Relaxed point defects in NiGa32As32 (R3m)

Each is one defect in a periodic cell, named by the atoms that it adds and removes. Nearby atoms may have rearranged, and its site needn't be the most stable one. Unless it was free, the lattice is the bulk crystal's, which may come from another functional.

One interstitial H atom (As32Ga32HNi, charge +1), loosely relaxed in r2SCAN:
66
Lattice="-8.0201 4.6304 6.5668 -8.0201 -4.6304 -6.5668 0 -9.2608 6.5668" pbc="T T T"
As -10.037 -3.474 -3.675
As -8.028 -6.963 -3.626
As -6.011 -3.457 -3.633
Ga -8.029 -4.63 -2.866
As -13.86 -1.203 -0.574
As -8.125 -11.56 -0.486
As -2.043 -1.106 -0.461
As -10.009 -8.133 -0.398
As -6.013 -8.109 -0.402
As -12.014 -4.702 -0.424
As -8.022 -4.632 -0.408
As -4.006 -4.633 -0.424
As -10.025 -1.182 -0.4
As -5.998 -1.166 -0.404
Ni -15.816 -0.127 -0.126
Ga -10.003 -5.824 0.416
Ga -6.019 -5.788 0.408
Ga -8.007 -2.32 0.412
Ga -4.016 -2.343 0.449
Ga -8.005 -9.258 0.458
Ga -11.949 -2.451 0.466
As -12.011 -9.254 2.839
As -2.018 -5.788 2.848
As -6.016 1.117 2.825
As -8.021 -9.275 2.902
As -4.016 -9.249 2.862
As -14.042 -5.797 2.862
As -10.029 -5.796 2.872
As -6.024 -5.788 2.863
As -12.037 -2.332 2.901
As -8.019 -2.317 2.869
As -4 -2.331 2.892
As -10.025 1.148 2.857
Ga -10.034 -10.426 3.707
Ga -6.003 -10.402 3.719
Ga -12.041 -6.95 3.683
Ga -8.025 -6.949 3.689
Ga -4.019 -6.942 3.682
Ga -14.036 -3.503 3.714
Ga -10.016 -3.484 3.693
Ga -6.022 -3.481 3.692
Ga -2.01 -3.502 3.724
Ga -12.017 -0.004 3.689
Ga -8.021 -0.001 3.678
Ga -4.014 -0.012 3.687
H -12.834 -9.346 6.017
As -8.046 -6.962 6.142
As -4.046 -6.93 6.139
As -10.008 -3.461 6.143
As -6.023 -3.479 6.147
As -8.001 0.024 6.143
As -12.044 -6.902 6.151
Ga -6.035 -8.116 6.947
Ga -10.05 -8.118 6.97
Ga -2.078 -8.071 7.018
Ga -12.013 -4.59 6.979
Ga -8.024 -4.647 6.955
Ga -4.01 -4.623 6.962
Ga -6.015 -1.173 6.977
Ga -10.023 -1.149 6.965
Ga -14.084 -7.903 7.08
Ga -8.162 2.259 7.091
As -8.029 -4.652 9.406
Ga -5.995 -5.82 10.104
Ga -10.041 -5.796 10.213
Ga -8.038 -2.331 10.189

One interstitial H atom (As32Ga32HNi, charge -1), loosely relaxed in r2SCAN:
66
Lattice="-8.0201 4.6304 6.5668 -8.0201 -4.6304 -6.5668 0 -9.2608 6.5668" pbc="T T T"
Ni -8.017 -4.626 -6.474
H -8.023 -4.51 -4.962
As -8.021 -7.004 -3.632
As -10.119 -3.424 -3.628
As -5.924 -3.423 -3.626
Ga -8.022 -4.605 -3.08
As -8.022 -11.525 -0.502
As -8.021 -4.62 -0.501
As -13.995 -1.16 -0.494
As -2.045 -1.161 -0.494
As -10.024 -8.094 -0.391
As -6.015 -8.093 -0.391
As -12.035 -4.601 -0.378
As -4.007 -4.602 -0.379
As -10.028 -1.138 -0.39
As -6.01 -1.141 -0.392
Ga -8.02 -9.265 0.436
Ga -10.002 -5.762 0.394
Ga -6.04 -5.761 0.397
Ga -12.039 -2.282 0.449
Ga -8.02 -2.328 0.393
Ga -4 -2.285 0.451
As -12.029 -9.231 2.842
As -4.011 -9.231 2.844
As -14.021 -5.77 2.843
As -2.02 -5.77 2.845
As -10.006 1.171 2.848
As -6.035 1.172 2.846
As -8.022 -9.267 2.901
As -10.021 -5.769 2.859
As -6.022 -5.769 2.861
As -12.037 -2.28 2.909
As -8.022 -2.299 2.857
As -4.005 -2.28 2.911
Ga -10.058 -10.389 3.727
Ga -5.985 -10.387 3.726
Ga -12.028 -6.931 3.677
Ga -8.022 -6.935 3.688
Ga -4.014 -6.93 3.677
Ga -14.032 -3.484 3.731
Ga -10.023 -3.459 3.692
Ga -6.02 -3.458 3.691
Ga -2.01 -3.484 3.731
Ga -11.981 0.041 3.745
Ga -8.019 0.019 3.68
Ga -4.062 0.042 3.746
As -12.037 -6.932 6.136
As -8.019 -6.926 6.147
As -4.005 -6.932 6.137
As -10.024 -3.453 6.15
As -6.018 -3.456 6.149
As -8.021 0.027 6.144
Ga -10.028 -8.084 6.963
Ga -6.013 -8.087 6.961
Ga -12.031 -4.616 6.965
Ga -8.022 -4.612 6.98
Ga -4.009 -4.615 6.964
Ga -10.028 -1.136 6.967
Ga -6.014 -1.139 6.965
Ga -8.019 2.31 7.044
Ga -14.018 -8.082 7.054
Ga -2.023 -8.083 7.052
As -8.02 -4.603 9.438
Ga -10.044 -5.776 10.219
Ga -5.995 -5.775 10.22
Ga -8.02 -2.263 10.214

One interstitial H atom (As64Ga64HNi2, atomic moments summing to 0.7 μB), relaxed in r2SCAN:
131
Lattice="-8.0201 -13.8913 0 -16.0402 0 0 0 -9.2608 -13.1337" pbc="T T T"
Ga -22.013 -21.967 -12.685
Ga -18.044 -21.988 -12.737
Ga -14.036 -21.99 -12.738
Ga -10.066 -21.969 -12.682
Ga -20.044 -18.519 -12.732
Ga -16.04 -18.518 -12.708
Ga -12.033 -18.519 -12.732
Ga -8.018 -18.479 -12.663
Ga -18.045 -15.048 -12.732
Ga -14.037 -15.046 -12.733
Ga -10.016 -15.049 -12.72
Ga -6.023 -15.047 -12.717
Ga -16.042 -11.616 -12.687
Ga -11.992 -11.595 -12.663
Ga -8.018 -11.582 -12.72
Ga -4.047 -11.596 -12.664
H -16.035 -9.258 -11.734
As -20.049 -18.514 -10.277
As -12.03 -18.514 -10.278
As -18.054 -15.047 -10.277
As -14.027 -15.044 -10.278
As -10.021 -15.047 -10.259
As -6.02 -15.045 -10.256
As -8.021 -11.578 -10.259
As -10.021 -8.112 -10.284
As -6.02 -8.109 -10.285
As -16.039 -18.523 -10.249
As -8.02 -18.535 -10.214
As -16.044 -11.622 -10.234
As -12.035 -11.568 -10.216
As -4.003 -11.568 -10.215
As -13.995 -8.072 -10.23
As -2.047 -8.076 -10.225
Ga -18.055 -19.689 -9.469
Ga -14.022 -19.689 -9.466
Ga -20.048 -16.208 -9.457
Ga -16.039 -16.192 -9.472
Ga -12.033 -16.207 -9.457
Ga -16.039 -9.26 -9.53
Ga -8.02 -9.257 -9.456
Ga -22.027 -19.666 -9.411
Ga -10.052 -19.668 -9.408
Ga -8.02 -16.205 -9.427
Ga -18.042 -12.757 -9.413
Ga -14.04 -12.752 -9.415
Ga -10.02 -12.737 -9.426
Ga -6.02 -12.734 -9.424
Ga -12.013 -9.241 -9.413
Ga -4.03 -9.241 -9.409
As -20.051 -16.205 -6.998
As -12.032 -16.206 -6.998
As -8.019 -16.201 -6.968
As -16.045 -16.147 -7.025
As -18.041 -12.743 -6.962
As -14.037 -12.738 -6.962
As -10.024 -12.737 -6.967
As -6.018 -12.738 -6.966
As -16.045 -9.254 -7.028
As -12.033 -9.258 -6.959
As -8.021 -9.263 -6.994
As -4.008 -9.259 -6.957
As -14.027 -5.787 -6.96
As -10.075 -5.81 -7.022
As -5.967 -5.813 -7.018
As -2.008 -5.787 -6.957
Ni -16.041 -18.519 -6.709
Ga -22.05 -17.364 -6.165
Ga -10.028 -17.364 -6.164
Ga -20.045 -13.896 -6.16
Ga -12.034 -13.897 -6.16
Ga -18.029 -10.416 -6.171
Ga -14.055 -10.41 -6.171
Ga -10.026 -10.415 -6.162
Ga -6.014 -10.416 -6.162
Ga -16.038 -6.957 -6.168
Ga -18.077 -17.342 -6.129
Ga -14.005 -17.343 -6.129
Ga -16.038 -13.872 -6.098
Ga -8.02 -13.891 -6.134
Ga -12.046 -6.955 -6.101
Ga -8.021 -6.981 -6.134
Ga -3.992 -6.955 -6.103
As -20.042 -13.887 -3.709
As -16.041 -13.895 -3.651
As -12.038 -13.887 -3.708
As -8.019 -13.893 -3.67
As -18.038 -10.411 -3.71
As -14.043 -10.41 -3.708
As -10.034 -10.413 -3.708
As -6.007 -10.409 -3.71
As -16.042 -6.951 -3.707
As -8.022 -6.962 -3.679
As -12.027 -6.94 -3.655
As -4.012 -6.94 -3.658
As -14.036 -3.48 -3.714
As -10.039 -3.464 -3.673
As -6.003 -3.463 -3.675
As -2.007 -3.483 -3.713
Ga -22.031 -15.062 -2.901
Ga -10.047 -15.063 -2.903
Ga -14.023 -15.049 -2.852
Ga -20.043 -11.572 -2.898
Ga -16.04 -11.565 -2.869
Ga -12.037 -11.573 -2.895
Ga -8.018 -11.55 -2.906
Ga -18.037 -8.106 -2.867
Ga -14.044 -8.104 -2.864
Ga -10.02 -8.113 -2.854
Ga -6.02 -8.109 -2.854
Ga -16.04 -4.634 -2.894
Ga -12.037 -4.616 -2.851
Ga -8.021 -4.632 -2.895
Ga -4.006 -4.617 -2.852
Ga -18.058 -15.049 -2.849
As -8.022 -11.49 -0.463
As -13.962 -1.193 -0.458
As -2.081 -1.191 -0.46
As -20.041 -11.564 -0.441
As -16.04 -11.565 -0.412
As -12.039 -11.566 -0.438
As -18.039 -8.102 -0.411
As -14.042 -8.103 -0.408
As -10.024 -8.105 -0.399
As -6.013 -8.102 -0.398
As -16.043 -4.638 -0.436
As -12.025 -4.631 -0.394
As -8.02 -4.628 -0.426
As -4.016 -4.631 -0.395
As -10.022 -1.157 -0.393
As -6.015 -1.157 -0.398
Ni -8.019 -13.886 -0.1
